Relaxed structures: TaV8Mo

In TaV8Mo, every Ta atom was replaced by Cr or Nb. Each began in the structure of TaV8Mo, and the atoms and the lattice relaxed within its symmetry.

V8CrMo (C2/m), relaxed in PBEsol:
{"group": "C2/m", "cell": {"a": 12.098, "b": 4.184, "c": 5.169, "beta": 97.87}, "sites": [["Cr", "2a", 0, 0, 0], ["Mo", "2c", 0, 0, 0.5], ["V", "4i", 0.0992, 0.5, 0.1893], ["V", "4i", 0.101, 0.5, 0.6986], ["V", "4i", 0.1997, 0, 0.9046], ["V", "4i", 0.2023, 0, 0.4004]]}

NbV8Mo (C2/m), relaxed in PBEsol:
{"group": "C2/m", "cell": {"a": 12.361, "b": 4.231, "c": 5.274, "beta": 98.29}, "sites": [["Mo", "2c", 0, 0, 0.5], ["Nb", "2a", 0, 0, 0], ["V", "4i", 0.1023, 0.5, 0.6933], ["V", "4i", 0.1062, 0.5, 0.2], ["V", "4i", 0.2034, 0, 0.403], ["V", "4i", 0.2068, 0, 0.9019]]}

V8CrMo (C2/m), held on the lattice of TaV8Mo, relaxed in r2SCAN:
{"group": "C2/m", "cell": {"a": 12.468, "b": 4.272, "c": 5.305, "beta": 98.2}, "sites": [["Cr", "2a", 0, 0, 0], ["Mo", "2c", 0, 0, 0.5], ["V", "4i", 0.0987, 0.5, 0.1856], ["V", "4i", 0.101, 0.5, 0.6954], ["V", "4i", 0.1993, 0, 0.9059], ["V", "4i", 0.2022, 0, 0.4016]]}

V8CrMo (C2/m), held on the lattice of TaV8Mo, relaxed in PBEsol:
{"group": "C2/m", "cell": {"a": 12.352, "b": 4.243, "c": 5.27, "beta": 98.07}, "sites": [["Cr", "2a", 0, 0, 0], ["Mo", "2c", 0, 0, 0.5], ["V", "4i", 0.099, 0.5, 0.1882], ["V", "4i", 0.1008, 0.5, 0.6975], ["V", "4i", 0.1996, 0, 0.9049], ["V", "4i", 0.202, 0, 0.4007]]}
